Relaxed structures: Cs4SnS4

In Cs4SnS4, one S atom in 16 was replaced by N or Cl. All runs used one cell of 36 atoms, in which the atoms and the lattice relaxed.

N substituting for S in Cs4SnS4 (P-43m), 1 in 16, spin-polarized, relaxed in PBE (VASP):
{"group": "R3m", "cell": {"a": 19.751, "c": 13.143}, "sites": [["Cs", "3a", 0, 0, 0.2113], ["Cs", "9b", 0.0035, 0.5018, 0.2199], ["Cs", "9b", 0.0733, 0.1466, 0.9526], ["Cs", "9b", 0.1733, 0.0866, 0.6183], ["Cs", "18c", 0.0246, 0.2649, 0.2685], ["N", "3a", 0, 0, 0.6331], ["S", "9b", 0.0684, 0.1367, 0.4196], ["S", "9b", 0.1674, 0.3348, 0.0136], ["S", "9b", 0.2017, 0.1008, 0.0981], ["S", "18c", 0.0303, 0.2614, 0.7697], ["Sn", "3a", 0, 0, 0.4757], ["Sn", "9b", 0.0022, 0.5011, 0.4947]]}

Cl substituting for S in Cs4SnS4 (P-43m), 1 in 16, spin-polarized, relaxed in PBE (VASP):
{"group": "R3m", "cell": {"a": 19.821, "c": 13.292}, "sites": [["Cl", "3a", 0, 0, 0.7708], ["Cs", "3a", 0, 0, 0.2014], ["Cs", "9b", 0.0732, 0.1464, 0.9507], ["Cs", "9b", 0.167, 0.0835, 0.6271], ["Cs", "9b", 0.1671, 0.3342, 0.5505], ["Cs", "18c", 0.024, 0.2656, 0.2631], ["S", "9b", 0.0688, 0.1375, 0.4175], ["S", "9b", 0.1682, 0.3364, 0.0056], ["S", "9b", 0.2017, 0.1008, 0.095], ["S", "18c", 0.031, 0.2629, 0.7629], ["Sn", "3a", 0, 0, 0.4644], ["Sn", "9b", 0.0023, 0.5011, 0.4893]]}
